Relaxed point defects in Sc10Ru2Sn5 (Cm)

Each is one defect in a periodic cell, named by the atoms that it adds and removes. Nearby atoms may have rearranged, and its site needn't be the most stable one. Unless it was free, the lattice is the bulk crystal's, which may come from another functional.

One interstitial N atom (NRu6Sc30Sn15), relaxed in r2SCAN with the lattice free:
52
Lattice="4.1217 -7.2209 -6.1792 -4.1505 -7.1851 -12.4675 8.2629 0.1036 -12.4696" pbc="T T T"
Sc 7.135 -12.809 -29.234
Sn 6.605 -11.302 -26.556
Sc 5.059 -8.726 -26.271
Sc 4.187 -11.866 -24.93
Sn 5.754 -10.024 -23.271
Sc 3.049 -8.599 -23.25
Sc 5.957 -7.137 -23.183
Sc 4.214 -12.312 -21.913
Sc 8.331 -9.092 -21.888
N 4.073 -7.13 -21.804
Sc 4.973 -8.741 -20.566
Sn 2.442 -10.14 -20.464
Sc 4.989 -5.526 -20.439
Sc 2.374 -7.145 -20.256
Sn 7.379 -7.114 -19.855
Sc 10.401 -7.091 -19.803
Ru 0.388 -13.604 -18.819
Sc 4.055 -11.812 -18.67
Sc 0.023 -9.786 -18.702
Ru 4.583 -7.31 -18.455
Ru 0.776 -7.156 -17.542
Ru 9.015 -7.181 -17.334
Sc 2.972 -5.542 -17.267
Sc 2.804 -8.832 -17.202
Sn 1.564 -11.58 -16.97
Sn 5.708 -4.273 -17.041
Sn 5.591 -9.846 -16.95
Sc 6.545 -7.087 -16.844
Sc 0.04 -9.273 -15.61
Sc 8.313 -4.872 -15.601
Sn 2.473 -4.177 -14.218
Sn 6.643 -2.76 -14.176
Sn 2.473 -10.172 -14.138
Sc 5.139 -5.319 -14.098
Sc 5.08 -8.91 -13.847
Sc 2.135 -7.155 -13.806
Sn 7.529 -7.198 -13.781
Sn -0.915 -7.096 -13.677
Sc 4.149 -2.358 -12.477
Sc 0.05 -9.602 -12.403
Ru 4.293 -6.961 -12.337
Ru 0.825 -7.149 -11.282
Sc 2.814 -5.344 -10.99
Sn 5.737 -4.379 -11.049
Sc 3.019 -8.756 -10.908
Sc 6.495 -7.261 -10.902
Sc 0.024 -5.24 -9.465
Sc 4.2 -2.192 -9.471
Sc 5.068 -5.506 -8.432
Sn 2.476 -4.301 -7.985
Sc 0.066 -4.719 -6.181
Sn 1.62 -2.845 -4.501
